Relaxed structures from a DFT study of these cases:
- an O vacancy with 2 N in place of 2 O beside it near the interface of amorphous HfO2 on amorphous In2O3
- an O vacancy near the interface of amorphous HfO2 on amorphous In2O3

They can include metastable forms and reference structures, such as a clean host or a free molecule. Learned potentials proposed many of the starting structures, and made any amorphous part.

A periodic cell (Hf40In52N2O155, charge +3, net moment 1 μB), relaxed in r2SCAN:
249
Lattice="11 0 0 0 11 0 0 0 26.2338" pbc="T T T"
O 9.475 7.11 0.211
Hf 7.669 8.129 0.191
Hf 5.648 5.409 0.309
O 5.789 9.457 0.259
O 0.013 4.575 0.359
O 3.942 6.392 0.444
In 1.834 5.692 0.471
O 0.988 0.79 0.611
In 9.788 0.25 0.668
O 7.667 0.916 0.776
O 2.692 3.682 0.971
O 2.77 9.653 1.13
In 5.663 0.332 1.426
In 0.722 2.925 1.436
In 4.274 8.229 1.368
O 3.722 1.274 1.605
O 6.507 7.103 1.562
O 8.63 9.349 1.608
O 9.85 2.022 1.931
In 10.72 8.298 1.874
O 1.525 7.195 1.998
In 7.859 2.877 2.09
O 5.573 4.559 2.095
In 2.077 0.142 2.48
O 6.052 1.986 2.685
In 4.163 3.05 2.719
O 0.931 4.704 2.902
O 0.189 10.12 3.041
O 8.159 4.704 3.169
O 5.583 10.146 3.23
O 1.3 1.943 3.309
In 7.493 9.257 3.307
O 4.296 7.424 3.355
In 6.304 6.017 3.454
In 10.103 5.344 3.62
In 2.34 6.404 3.726
O 9.996 7.449 3.685
In 10.23 1.49 3.988
O 8.198 2.019 4.122
O 3.47 4.515 4.141
O 7.106 7.637 4.43
O 2.651 10.562 4.516
In 6.297 0.95 4.635
O 4.3 2.011 4.674
In 1.567 3.583 4.654
In 4.227 9.035 4.81
O 10.388 3.464 4.904
O 7.896 10.459 4.935
In 0.762 9.572 5.021
O 2.236 8.029 5.178
In 8.114 3.734 5.364
O 6.307 5.081 5.407
O 1.265 5.595 5.513
In 8.876 7.574 5.574
O 10.704 0.469 5.715
O 9.175 5.554 5.684
In 4.746 3.715 5.843
O 5.075 10.677 6.129
In 3.191 0.863 6.164
O 6.653 2.45 6.251
O 1.829 2.566 6.45
O 10.328 8.871 6.447
O 4.571 7.926 6.632
In 8.979 10.556 6.68
In 10.76 4.855 6.859
In 2.6 6.733 6.904
O 4.104 5.207 7.213
In 5.949 6.354 7.209
O 7.551 7.918 7.151
O 4.197 2.333 7.503
In 0.322 1.618 7.581
O 1.876 10.917 7.648
O 9.795 3.148 7.678
In 5.686 9.396 7.845
In 6.035 1.464 7.985
O 1.49 5.015 8.11
O 7.399 10.811 8.084
O 10.108 0.116 8.419
O 1.559 7.708 8.409
In 2.938 3.64 8.537
O 9.82 6 8.498
O 7.196 5.182 8.622
In 0.43 9.409 8.556
O 4.718 10.963 9.04
In 8.19 7.255 9.061
O 5.941 7.726 9.096
O 1.522 2.166 9.4
In 9.039 4.016 9.442
In 2.715 0.372 9.641
In 0.634 6.196 9.566
O 9.64 8.803 9.634
O 6.514 2.319 9.795
In 8.632 10.873 10.005
O 4.045 4.325 10.102
In 6.074 4.375 10.214
O 1.41 9.959 10.436
O 10.735 4.562 10.584
O 9.43 1.879 10.658
O 6.708 10.045 10.883
In 5.549 0.82 10.992
In 0.428 2.679 11.188
O 7.96 7.354 11.178
In 5.719 8.015 11.153
O 7.949 4.303 11.3
O 3.628 7.415 11.253
O 3.568 1.13 11.431
O 0.638 7.056 11.441
O 5.803 5.889 11.709
In 9.803 8.233 11.719
In 3.732 5.399 11.926
In 2.067 8.593 11.86
O 1.984 4.186 12.047
O 9.09 10.239 12.027
In 8.36 2.586 12.43
O 6.801 1.205 12.585
In 7.701 5.908 12.726
In 0.252 5.351 12.772
O 0.974 1.44 12.889
O 10.298 3.539 13.044
In 3.013 2.418 13.051
O 4.661 3.663 13.06
O 5.885 8.683 13.181
O 0.249 8.989 13.247
In 7.255 10.252 13.193
O 9.584 6.75 13.332
In 10.463 10.918 13.387
O 3.178 9.044 13.574
O 9.227 1.477 14.09
O 3.999 6.056 14.115
O 7.338 3.614 14.198
O 6.677 6.192 14.532
O 3.622 1.082 14.628
O 1.622 3.778 14.613
O 0.847 6.355 14.612
Hf 0.129 2.557 14.727
Hf 5.483 4.389 14.714
Hf 4.611 8.039 14.66
O 8.814 9.27 14.744
In 2.263 10.458 14.722
Hf 10.463 7.863 15.004
O 6.865 0.317 15.194
O 0.47 0.435 15.231
Hf 2.483 5.528 15.495
Hf 7.939 2.233 15.612
O 1.126 8.823 15.707
O 9.732 3.586 15.753
O 3.751 3.908 15.829
O 6.17 8.492 15.896
O 3.772 9.795 16.142
Hf 4.937 0.609 16.15
O 9.219 6.504 16.197
O 3.343 7.235 16.221
O 5.938 2.596 16.251
Hf 7.164 6.874 16.448
Hf 8.053 10.08 16.502
O 9.057 0.868 16.686
O 5.762 5.396 16.657
O 0.922 2.231 16.843
O 10.07 9.588 17.062
Hf 10.961 0.482 17.318
Hf 9.423 4.751 17.317
Hf 2.295 8.58 17.264
Hf 2.7 3.074 17.359
O 8.075 3.228 17.52
O 1.981 5.035 17.486
O 3.636 1.189 17.604
O 6.156 10.718 17.565
O 7.896 8.402 17.764
Hf 6.259 4.001 17.931
O 0.452 7.458 17.96
O 7.681 5.615 18.241
O 1.605 10.396 18.162
O 4.384 3.576 18.449
O 10.755 4.522 18.754
O 2.793 7.431 18.939
Hf 9.928 8.59 18.857
O 8.354 10.411 18.933
O 10.474 1.44 19.12
Hf 6.485 9.541 19.083
O 5.848 7.635 19.154
Hf 1.266 6.038 19.28
Hf 2.964 0.35 19.424
O 2.151 2.522 19.475
O 4.289 9.742 19.667
O 8.968 7.222 19.93
O 6.189 4.348 20.077
Hf 0.244 3.035 20.196
Hf 7.126 6.347 20.201
O 10.477 9.939 20.262
Hf 9.047 0.626 20.371
O 4.383 1.41 20.387
Hf 4.271 3.472 20.435
Hf 4.059 7.78 20.411
N 3.029 5.279 20.496
O 0.408 7.517 20.544
O 7.266 1.723 20.69
O 0.351 4.932 21.13
O 6.811 10.101 21.08
O 1.913 10.898 21.193
O 9.584 2.533 21.307
O 8.479 5.111 21.261
O 5.45 6.721 21.406
N 3.108 4.727 21.721
Hf 0.826 9.164 21.699
Hf 5.774 0.756 21.781
Hf 7.465 3.492 21.812
Hf 9.875 6.556 21.815
O 2.742 8.138 21.901
O 1.057 2.487 22.047
O 7.773 7.567 22.017
O 5.359 2.814 22.232
O 9.21 0.136 22.33
O 9.99 8.556 22.602
O 4.191 0.008 22.772
Hf 8.001 9.521 22.865
Hf 2.342 1.049 22.964
Hf 1.234 4.454 23.053
O 6.415 4.833 23.079
O 0.674 6.517 23.108
Hf 10.118 1.81 23.322
Hf 6.38 6.839 23.34
O 8.132 2.748 23.514
Hf 4.392 4.398 23.521
O 6.767 0.317 23.593
O 6.098 8.86 23.636
O 2.936 2.858 23.763
O 4.456 6.455 23.789
O 1.152 9.103 23.762
O 0.68 0.615 23.893
O 9.279 6.297 23.869
Hf 2.571 7.345 23.907
O 10.636 3.695 23.979
O 2.46 5.248 24.465
Hf 10.443 7.907 24.645
Hf 4.963 10.289 24.579
O 8.539 9.004 24.754
O 3.045 0.446 24.925
O 3.484 8.909 24.89
O 9.284 1.161 25.065
Hf 7.364 1.834 25.174
O 6.86 6.55 25.332
O 4.99 3.877 25.387
In 9.364 4.859 25.401
O 1.269 7.414 25.544
O 5.426 1.128 25.607
Hf 1.733 10.047 25.626
In 3.541 2.269 25.885
O 7.753 3.697 26.224
O 10.813 9.474 26.222

A periodic cell (Hf40In52N2O155, charge +3, net moment 1 μB), relaxed in r2SCAN:
249
Lattice="11 0 0 0 11 0 0 0 26.2338" pbc="T T T"
Hf 7.715 8.159 0.21
O 5.862 9.482 0.235
Hf 5.5 5.502 0.252
O 9.535 7.143 0.251
O 10.988 4.556 0.389
O 3.837 6.499 0.513
In 9.844 0.218 0.634
O 1.064 0.809 0.565
In 1.778 5.697 0.625
O 7.741 0.86 0.747
O 2.715 3.681 0.972
O 2.812 9.673 1.123
In 5.726 0.353 1.373
In 0.766 2.886 1.391
In 4.351 8.304 1.447
O 3.783 1.28 1.571
O 6.46 7.273 1.662
O 8.684 9.329 1.663
O 9.915 1.979 1.893
In 10.716 8.323 1.898
In 7.941 2.848 2.032
O 5.564 4.63 2.033
O 1.495 7.25 2.108
In 2.138 0.139 2.46
O 6.104 2.028 2.634
In 4.202 3.071 2.671
O 1.006 4.738 2.889
O 0.203 10.17 3.065
O 8.212 4.671 3.15
O 5.598 10.152 3.196
O 1.365 1.934 3.285
In 7.454 9.154 3.299
In 6.393 5.965 3.427
O 4.272 7.449 3.42
In 10.153 5.324 3.617
O 10.007 7.432 3.73
In 2.367 6.418 3.791
In 10.295 1.406 3.924
O 8.259 1.943 4.073
O 3.51 4.493 4.152
O 7.11 7.57 4.501
O 2.673 10.523 4.507
In 6.34 0.921 4.551
O 4.336 1.969 4.631
In 1.596 3.569 4.638
O 10.433 3.417 4.807
In 4.235 9.016 4.86
O 7.88 10.379 4.93
In 0.779 9.537 5.024
O 2.239 8.014 5.287
In 8.227 3.635 5.363
O 6.375 5.01 5.387
O 1.303 5.544 5.574
In 8.911 7.511 5.596
O 10.721 0.422 5.699
O 9.241 5.489 5.734
In 4.792 3.677 5.8
In 3.2 0.84 6.118
O 6.694 2.39 6.19
O 5.1 10.655 6.159
O 1.833 2.541 6.449
O 10.36 8.822 6.486
In 8.995 10.506 6.643
O 4.611 7.876 6.656
In 10.802 4.808 6.955
In 2.625 6.694 6.98
In 6.012 6.296 7.133
O 4.163 5.15 7.235
O 7.607 7.809 7.207
In 0.325 1.546 7.535
O 4.22 2.282 7.456
O 9.7 3.046 7.503
O 1.882 10.87 7.628
In 6.025 1.329 7.839
In 5.72 9.297 7.873
O 7.413 10.719 8.063
O 1.546 4.973 8.166
O 10.118 0.053 8.402
In 2.973 3.566 8.495
O 10.042 6.158 8.511
O 7.25 5.114 8.603
O 1.637 7.646 8.55
In 0.397 9.286 8.575
O 4.725 10.913 9.004
In 8.205 7.124 9.13
O 5.943 7.619 9.126
In 8.664 3.466 9.311
O 1.494 2.153 9.385
In 2.679 0.321 9.591
O 6.648 2.333 9.586
O 9.584 8.765 9.671
In 0.858 6.048 9.79
In 8.639 10.745 9.964
O 10.331 4.518 10.064
O 4.012 4.136 10.177
In 6.005 4.431 10.173
O 1.345 9.976 10.458
O 9.389 1.811 10.63
In 5.63 0.758 10.835
O 6.726 9.963 10.841
In 0.347 2.899 11.061
O 7.912 7.29 11.222
O 3.549 7.403 11.237
In 5.676 7.974 11.173
O 3.647 1.016 11.332
O 7.806 4.225 11.284
O 1.642 4.708 11.532
O 0.496 7.137 11.502
O 5.722 5.862 11.734
In 9.708 8.236 11.801
In 3.644 5.392 11.926
In 2.004 8.602 11.872
O 9.059 10.266 12.038
In 8.29 2.566 12.403
O 6.738 1.174 12.511
O 1.012 1.634 12.747
In 7.682 5.818 12.733
O 10.239 3.662 12.84
In 3.113 2.155 12.964
In 0.227 5.502 13.008
O 4.429 3.688 13.075
In 10.547 0.049 13.2
O 5.811 8.699 13.177
In 7.222 10.238 13.215
O 0.198 9.072 13.315
O 9.511 6.781 13.423
O 3.117 9.047 13.577
O 9.273 1.568 14.011
O 7.23 3.582 14.139
O 3.955 6.085 14.147
O 1.493 4.046 14.334
O 6.654 6.132 14.526
O 3.628 1.006 14.606
Hf 0.122 2.662 14.626
Hf 5.394 4.389 14.725
Hf 4.547 8.074 14.686
O 8.669 9.256 14.737
O 0.792 6.525 14.788
In 2.231 10.425 14.79
O 0.466 0.524 15.095
Hf 10.402 8.055 15.12
O 6.853 0.37 15.158
Hf 2.434 5.597 15.546
Hf 7.919 2.256 15.575
O 9.71 3.67 15.652
O 3.616 3.889 15.797
O 1.117 8.935 15.797
O 6.132 8.478 15.883
Hf 4.927 0.608 16.177
O 5.897 2.63 16.223
O 9.208 6.566 16.244
O 3.785 9.804 16.166
O 3.295 7.282 16.266
Hf 7.136 6.864 16.412
Hf 7.977 10.094 16.516
O 9.054 0.874 16.596
O 5.684 5.389 16.648
O 0.908 2.305 16.677
O 10.018 9.549 16.949
Hf 10.953 0.529 17.244
Hf 9.41 4.788 17.287
Hf 2.659 3.103 17.402
O 8.06 3.255 17.446
Hf 2.266 8.611 17.381
O 1.985 5.08 17.52
O 6.168 10.707 17.512
O 3.641 1.232 17.598
O 7.795 8.363 17.793
Hf 6.234 3.993 17.925
O 0.486 7.548 18.036
O 7.635 5.627 18.192
O 1.601 10.49 18.154
O 4.37 3.517 18.519
O 10.73 4.55 18.725
Hf 9.84 8.61 18.811
O 8.368 10.404 18.808
O 10.397 1.409 19.038
O 2.834 7.62 19.092
Hf 6.449 9.606 19.157
O 1.955 2.451 19.307
Hf 1.27 6.065 19.356
Hf 2.917 0.509 19.466
O 5.754 7.742 19.475
O 9.108 7.099 19.87
O 4.73 10.566 19.86
O 6.265 4.351 20.023
Hf 0.171 3.029 20.169
Hf 7.21 6.34 20.192
O 10.415 9.849 20.263
Hf 8.982 0.569 20.362
N 3.094 5.395 20.447
Hf 4.321 3.624 20.527
O 7.189 1.7 20.58
Hf 4.029 7.247 20.694
O 0.517 7.459 20.694
O 3.781 1.683 20.923
O 7.074 10.148 21.044
O 0.389 4.915 21.097
O 1.917 10.772 21.14
O 9.531 2.485 21.243
O 8.462 5.106 21.325
Hf 5.646 0.674 21.589
O 5.624 6.383 21.576
Hf 7.494 3.418 21.828
N 3.165 4.786 21.808
Hf 0.861 9.127 21.765
Hf 9.907 6.541 21.857
O 7.844 7.589 21.942
O 1.035 2.449 21.983
O 2.82 8.012 22.078
O 5.471 2.818 22.185
O 9.29 0.117 22.312
O 10.034 8.53 22.659
O 4.224 10.851 22.74
Hf 2.492 1.064 22.841
Hf 8.043 9.528 22.87
Hf 1.323 4.432 23.032
O 0.568 6.396 23.245
Hf 10.227 1.744 23.271
O 6.561 4.687 23.305
Hf 6.684 6.698 23.426
O 6.757 0.264 23.452
O 8.243 2.649 23.47
Hf 4.481 4.419 23.553
O 2.994 2.853 23.736
O 6.204 8.747 23.655
O 0.814 0.536 23.774
O 1.202 8.993 23.829
O 9.088 6.298 23.871
O 10.701 3.639 23.961
O 4.686 6.404 24.048
Hf 2.683 7.288 24.07
O 2.545 5.218 24.467
Hf 5.066 10.246 24.532
Hf 10.487 7.87 24.702
O 8.591 9.012 24.791
O 3.14 0.451 24.859
O 3.552 8.905 24.941
O 9.38 1.061 25.007
Hf 7.458 1.762 25.118
In 9.402 4.764 25.318
O 5.514 1.106 25.547
O 4.97 3.868 25.466
O 6.955 6.508 25.488
O 1.29 7.329 25.607
Hf 1.808 10.089 25.575
In 3.574 2.255 25.853
O 7.887 3.544 26.165
O 10.898 9.474 26.226

A periodic cell (Hf40In52N2O155, charge +3, net moment 1 μB), relaxed in r2SCAN:
249
Lattice="11 0 0 0 11 0 0 0 26.2338" pbc="T T T"
O 10.949 9.518 0.031
Hf 5.374 5.546 0.114
O 5.886 9.564 0.22
O 9.56 7.262 0.344
Hf 7.758 8.246 0.277
O 10.931 4.556 0.363
O 3.778 6.62 0.519
In 9.808 0.246 0.615
O 1.056 0.835 0.588
O 7.712 0.898 0.656
In 1.676 5.743 0.821
O 2.679 3.745 0.903
O 2.882 9.733 1.215
In 5.702 0.43 1.341
In 0.743 2.896 1.365
O 3.752 1.364 1.527
In 4.441 8.378 1.515
O 8.728 9.488 1.694
O 6.539 7.561 1.845
O 9.893 1.993 1.871
In 7.946 2.927 1.971
O 5.523 4.788 1.951
In 10.697 8.429 1.984
O 1.471 7.351 2.224
In 2.175 0.209 2.529
O 6.098 2.129 2.559
In 4.207 3.17 2.605
O 0.98 4.789 2.836
O 8.181 4.739 3.137
O 0.249 10.23 3.137
O 5.605 10.235 3.169
O 1.337 1.991 3.277
In 7.443 9.17 3.308
In 6.36 6.069 3.421
O 4.302 7.504 3.48
In 10.138 5.38 3.611
O 9.909 7.468 3.727
In 10.265 1.426 3.917
In 2.398 6.505 3.866
O 8.244 2.015 4.009
O 3.487 4.567 4.107
In 6.344 0.977 4.497
O 2.721 10.554 4.531
O 4.306 2.054 4.556
In 1.596 3.613 4.617
O 7.064 7.643 4.607
O 10.428 3.468 4.784
In 4.319 9.076 4.941
O 7.966 10.463 4.852
In 0.844 9.604 5.099
In 8.175 3.717 5.276
O 6.342 5.08 5.351
O 2.288 8.064 5.379
O 1.295 5.58 5.563
In 8.9 7.543 5.632
O 10.751 0.472 5.702
O 9.226 5.515 5.744
In 4.782 3.727 5.758
In 3.244 0.894 6.105
O 6.685 2.469 6.123
O 5.17 10.79 6.094
O 1.839 2.577 6.447
O 10.391 8.829 6.492
In 9.04 10.533 6.603
O 4.678 7.99 6.73
In 10.802 4.776 6.929
In 2.635 6.717 7.032
In 6.008 6.329 7.124
O 4.154 5.191 7.207
O 7.64 7.827 7.299
O 4.255 2.336 7.408
O 9.78 2.997 7.536
In 0.368 1.515 7.558
O 1.909 10.861 7.6
In 6.04 1.315 7.73
O 7.478 10.778 7.958
In 5.878 9.275 8.056
O 1.541 4.974 8.165
In 2.947 3.545 8.448
O 10.176 10.989 8.412
O 10.09 6.109 8.492
O 7.287 5.028 8.551
In 0.409 9.229 8.618
O 1.71 7.635 8.652
O 4.711 10.925 8.903
In 8.275 6.994 9.129
O 5.847 7.411 9.093
In 8.681 3.369 9.297
O 1.538 2.099 9.409
O 6.669 2.245 9.528
In 2.701 0.25 9.585
O 9.63 8.685 9.722
In 0.832 6.022 9.815
In 8.709 10.677 9.957
O 4.009 4.008 10.147
In 6.006 4.327 10.08
O 10.291 4.495 10.104
O 6.76 9.808 10.355
O 1.38 9.922 10.508
O 9.439 1.729 10.623
In 5.711 0.596 10.737
In 0.396 2.853 11.076
In 5.765 7.833 11.091
O 7.782 4.081 11.25
O 7.899 7.157 11.182
O 3.74 0.742 11.359
O 1.612 4.695 11.475
O 0.512 7.131 11.551
O 5.692 5.701 11.664
O 3.671 7.378 11.788
In 3.629 5.173 11.921
In 9.657 8.165 11.853
In 1.992 8.603 12.002
O 9.035 10.207 12.103
O 6.782 1.012 12.44
In 8.315 2.45 12.38
In 7.647 5.647 12.711
O 1.084 1.564 12.79
O 10.248 3.588 12.789
O 5.868 8.791 12.928
In 3.235 1.788 13.027
In 0.178 5.476 13.016
O 4.412 3.43 13.117
In 10.609 10.978 13.282
O 9.419 6.661 13.378
O 0.125 8.988 13.426
In 7.267 10.224 13.426
O 3.09 9.114 13.732
O 9.322 1.52 14.025
O 7.234 3.595 14.127
O 3.837 5.797 14.057
Hf 4.568 7.777 14.169
O 1.458 4.081 14.252
O 6.387 6.2 14.327
Hf 0.172 2.644 14.61
Hf 5.307 4.299 14.733
O 3.79 0.765 14.779
O 8.563 9.198 14.85
O 0.659 6.466 14.873
O 6.955 0.444 15.243
O 0.576 0.504 15.201
In 2.333 10.329 15.197
Hf 10.38 8.059 15.252
Hf 2.359 5.536 15.51
Hf 8.016 2.305 15.585
O 9.718 3.71 15.583
O 5.749 8.472 15.575
O 3.545 3.835 15.878
O 1.148 8.828 15.936
O 9.028 6.617 16.125
O 3.304 7.297 16.051
O 5.939 2.673 16.247
Hf 6.966 7.02 16.244
Hf 5.071 0.787 16.364
O 9.2 0.924 16.633
O 0.919 2.497 16.595
O 5.726 5.412 16.565
Hf 8.1 10.175 16.645
O 9.94 9.319 17.007
Hf 9.377 4.909 17.184
O 3.487 9.994 17.249
Hf 0.096 0.793 17.426
O 8.092 3.347 17.408
O 1.912 5.206 17.468
Hf 2.338 8.315 17.457
Hf 2.608 3.223 17.615
O 7.326 8.456 17.611
O 6.314 10.892 17.635
O 3.764 1.483 17.704
Hf 6.322 4.142 17.953
O 0.453 7.397 18.054
O 7.641 5.747 18.189
O 1.164 10.21 18.349
O 4.431 3.787 18.476
O 10.62 4.588 18.675
O 1.517 1.788 18.916
O 8.495 10.244 18.878
O 10.059 1.589 19.01
Hf 10.223 8.817 19.026
Hf 2.909 0.21 19.17
O 2.857 7.216 19.239
Hf 6.459 9.563 19.166
Hf 1.12 6.022 19.394
O 5.677 7.757 19.639
N 2.244 4.096 19.716
O 9.07 7.384 19.847
O 4.801 10.552 19.87
Hf 0.127 3.049 20.036
O 6.278 4.476 20.042
Hf 7.246 6.457 20.204
Hf 8.879 0.607 20.397
Hf 4.285 3.621 20.445
O 10.46 10.138 20.541
O 7.149 1.813 20.571
O 3.736 1.678 20.694
O 0.482 7.716 20.669
Hf 4.02 7.135 20.92
O 7.093 10.226 21.037
O 2.169 10.639 21.013
O 0.208 5.087 21.099
O 9.553 2.568 21.274
O 8.463 5.233 21.345
Hf 5.604 0.71 21.459
N 3.362 5.167 21.509
O 1.165 2.636 21.749
O 5.718 6.458 21.729
Hf 7.489 3.527 21.818
Hf 9.907 6.715 21.879
Hf 0.88 9.38 21.944
O 7.89 7.68 22.004
O 5.419 2.914 22.117
O 2.888 8.051 22.227
O 9.093 0.272 22.372
Hf 2.52 1.139 22.588
O 4.269 0 22.755
O 10.04 8.659 22.788
Hf 1.333 4.536 22.866
Hf 8.046 9.603 22.924
O 0.708 0.38 23.049
Hf 10.205 1.788 23.194
O 0.531 6.483 23.246
O 6.605 4.714 23.356
O 6.776 0.306 23.511
O 8.269 2.763 23.477
O 3.011 2.944 23.503
Hf 4.506 4.471 23.473
Hf 6.793 6.729 23.517
O 6.213 8.782 23.673
O 10.837 3.661 23.879
O 9.058 6.343 23.931
O 1.242 9.024 23.997
O 2.622 5.279 24.223
O 4.777 6.411 24.2
Hf 2.713 7.346 24.205
Hf 5.111 10.274 24.507
O 2.836 0.595 24.718
Hf 10.504 7.916 24.784
O 8.587 9.091 24.855
O 9.449 1.144 24.973
O 3.594 9.004 25.022
Hf 7.439 1.76 25.055
In 9.415 4.673 25.21
O 4.899 3.873 25.374
O 5.422 1.151 25.502
O 6.944 6.585 25.624
O 1.277 7.246 25.668
Hf 1.873 10.128 25.718
In 3.501 2.283 25.765
O 7.868 3.557 26.116

A periodic cell (Hf40In52N2O155, charge +4), relaxed in r2SCAN:
249
Lattice="11 0 0 0 11 0 0 0 26.2338" pbc="T T T"
O 5.801 9.426 0.142
Hf 5.357 5.538 0.197
O 9.485 7.136 0.238
Hf 7.597 8.045 0.272
O 10.846 4.545 0.441
O 3.651 6.518 0.403
O 0.939 0.8 0.524
In 9.756 0.167 0.722
O 7.668 0.734 0.74
In 1.64 5.677 0.809
O 2.604 3.672 0.864
O 2.714 9.758 1.061
In 0.658 2.835 1.3
In 5.649 0.323 1.357
In 4.153 8.299 1.418
O 3.723 1.314 1.533
O 6.207 7.193 1.525
O 8.594 9.26 1.651
O 9.787 1.972 1.92
In 10.66 8.336 1.887
O 5.448 4.611 1.962
In 7.848 2.943 2.063
O 1.519 7.406 2.084
In 2.055 0.184 2.444
O 6.07 1.994 2.611
In 4.157 3.068 2.667
O 0.978 4.881 2.846
O 8.156 4.893 2.8
O 0.107 10.214 2.98
O 1.279 2.012 3.206
O 5.487 10.16 3.158
In 7.384 9.303 3.32
In 6.328 5.964 3.374
O 4.192 7.498 3.405
In 10.034 5.334 3.534
O 10.066 7.452 3.733
In 2.284 6.525 3.809
In 10.187 1.561 3.963
O 3.481 4.532 4.105
O 8.167 2.23 4.165
O 7.119 7.603 4.35
O 2.573 10.627 4.479
In 6.276 1.048 4.604
O 4.303 2.033 4.635
In 1.582 3.636 4.573
O 10.442 3.543 4.785
In 4.145 9.096 4.832
O 7.845 10.577 4.869
In 0.681 9.628 4.978
O 2.167 8.133 5.274
O 6.345 5.049 5.367
O 1.341 5.622 5.54
In 8.868 7.567 5.534
O 9.165 5.544 5.634
O 10.624 0.52 5.68
In 8.175 3.683 5.687
In 4.724 3.749 5.814
In 3.141 0.906 6.136
O 5.01 10.694 6.116
O 6.605 2.427 6.31
O 1.766 2.594 6.378
O 10.262 8.925 6.421
O 4.55 7.94 6.632
In 8.904 10.579 6.655
In 10.797 4.947 6.824
In 2.615 6.789 6.957
O 7.533 7.92 7.098
O 4.114 5.231 7.209
In 5.957 6.369 7.156
In 0.277 1.657 7.531
O 4.132 2.36 7.476
O 9.668 3.226 7.514
O 1.822 10.968 7.637
In 5.621 9.408 7.853
In 5.944 1.455 8.013
O 1.478 5.06 8.126
O 7.339 10.806 8.078
O 10.052 0.172 8.378
O 9.81 6.05 8.445
O 1.532 7.757 8.432
In 2.925 3.685 8.541
In 0.394 9.459 8.537
O 7.188 5.171 8.582
In 8.178 7.301 9.03
O 5.948 7.736 9.082
O 4.654 10.969 9.054
O 1.466 2.224 9.364
In 9.006 4.051 9.399
In 2.654 0.429 9.642
In 0.598 6.246 9.577
O 9.62 8.839 9.614
O 6.447 2.329 9.805
In 8.601 10.903 9.982
O 4.016 4.354 10.119
In 6.046 4.404 10.196
O 1.362 10.007 10.441
O 10.681 4.607 10.536
O 9.401 1.939 10.606
O 6.668 10.05 10.892
In 5.504 0.828 11.015
In 0.403 2.767 11.173
O 3.61 7.446 11.239
O 7.958 7.377 11.152
In 5.701 8.025 11.152
O 7.918 4.324 11.276
O 3.525 1.174 11.438
O 0.627 7.099 11.457
O 5.788 5.911 11.706
In 9.793 8.26 11.725
In 3.715 5.442 11.948
In 2.064 8.64 11.851
O 9.094 10.271 11.98
O 1.946 4.257 12.06
In 8.33 2.608 12.401
O 6.793 1.201 12.576
In 7.714 5.934 12.693
In 0.248 5.421 12.846
O 0.958 1.515 12.856
O 10.278 3.595 13.03
In 2.983 2.449 13.075
O 4.604 3.714 13.09
O 5.871 8.661 13.202
In 7.248 10.241 13.165
O 9.584 6.794 13.342
O 0.259 9.046 13.276
In 10.48 10.979 13.312
O 3.181 9.102 13.56
O 9.217 1.496 14.04
O 7.292 3.55 14.188
O 3.992 6.132 14.175
O 6.745 6.11 14.527
O 1.587 3.845 14.641
O 8.774 9.29 14.647
O 3.575 1.148 14.719
Hf 0.113 2.593 14.696
Hf 5.478 4.376 14.742
O 0.858 6.432 14.677
Hf 4.585 8.118 14.704
In 2.269 10.479 14.762
Hf 10.52 8.002 15.042
O 6.822 0.303 15.19
O 0.46 0.472 15.19
Hf 2.493 5.569 15.546
Hf 7.913 2.183 15.581
O 9.704 3.572 15.727
O 1.237 8.868 15.754
O 3.725 3.938 15.894
O 6.238 8.479 15.874
O 3.854 9.785 16.109
Hf 4.918 0.629 16.222
O 5.917 2.591 16.246
O 9.276 6.521 16.243
Hf 7.196 6.834 16.396
O 3.413 7.218 16.396
Hf 8.032 10.02 16.421
O 9.053 0.796 16.607
O 5.77 5.391 16.665
O 0.915 2.224 16.873
O 10.078 9.394 16.878
Hf 10.96 0.466 17.268
Hf 9.389 4.735 17.278
Hf 2.686 3.052 17.425
Hf 2.373 8.588 17.387
O 8.069 3.192 17.496
O 1.978 5.081 17.536
O 6.192 10.706 17.582
O 3.623 1.1 17.757
O 7.872 8.344 17.777
Hf 6.282 3.977 17.931
O 1.546 10.458 18.101
O 7.668 5.608 18.229
O 0.726 7.491 18.159
O 4.461 3.405 18.462
O 10.649 4.505 18.776
Hf 9.932 8.561 18.786
O 8.593 10.371 18.759
O 10.514 1.349 19.134
Hf 6.705 9.585 19.092
Hf 1.129 5.831 19.315
O 3.218 8.825 19.302
O 2.082 3.121 19.461
Hf 3.09 10.876 19.469
O 5.944 7.803 19.58
O 9.129 7.088 19.859
O 6.216 4.321 20.057
Hf 0.188 2.964 20.185
Hf 7.17 6.276 20.219
O 5.017 10.248 20.243
O 10.485 9.746 20.309
Hf 9.073 0.504 20.409
Hf 4.269 3.413 20.418
N 2.997 5.173 20.425
O 7.234 1.656 20.567
O 3.866 1.456 20.688
O 0.587 7.321 20.714
O 7.363 10.162 20.986
O 0.304 4.839 21.16
O 8.508 5.024 21.25
O 1.939 10.683 21.186
O 9.54 2.416 21.321
Hf 4.643 8.247 21.264
Hf 5.758 0.641 21.631
N 3.054 4.828 21.616
O 5.484 6.475 21.608
Hf 7.522 3.374 21.787
Hf 9.892 6.466 21.832
Hf 0.897 8.992 21.763
O 7.852 7.493 21.928
O 1.05 2.414 21.988
O 5.45 2.757 22.156
O 2.881 7.95 22.158
O 9.383 0.037 22.366
O 10.03 8.468 22.697
O 4.211 10.898 22.728
Hf 2.471 1.033 22.798
Hf 8.1 9.475 22.77
O 5.768 8.737 22.988
Hf 1.245 4.388 23.064
O 6.59 4.748 23.151
Hf 10.195 1.7 23.337
O 0.527 6.333 23.264
O 6.775 0.116 23.474
O 8.185 2.585 23.481
Hf 4.545 4.396 23.498
Hf 6.729 6.721 23.505
O 3.032 2.85 23.595
O 0.831 0.516 23.823
O 9.075 6.193 23.848
O 1.189 8.907 23.854
O 10.697 3.582 24.042
O 4.78 6.367 24.198
Hf 2.68 7.252 24.169
O 2.652 5.187 24.252
Hf 4.976 10.248 24.523
O 8.028 8.614 24.597
Hf 10.474 7.727 24.705
O 3.129 0.457 24.834
O 9.348 0.954 25.026
O 3.498 8.918 24.968
Hf 7.435 1.672 25.145
O 4.987 3.829 25.358
In 9.269 4.733 25.364
O 5.467 1.076 25.513
O 7.017 6.288 25.531
Hf 1.688 10.16 25.513
O 1.198 7.144 25.598
In 3.562 2.273 25.81
O 10.768 9.439 26.109
O 7.849 3.416 26.159
